Relaxed crystal structures

Bi2Te3 (R-3m), relaxed in HSE06:
{"group": "R-3m", "cell": {"a": 4.386, "c": 32.737}, "sites": [["Bi", "6c", 0, 0, 0.3956], ["Te", "3a", 0, 0, 0], ["Te", "6c", 0, 0, 0.2191]]}
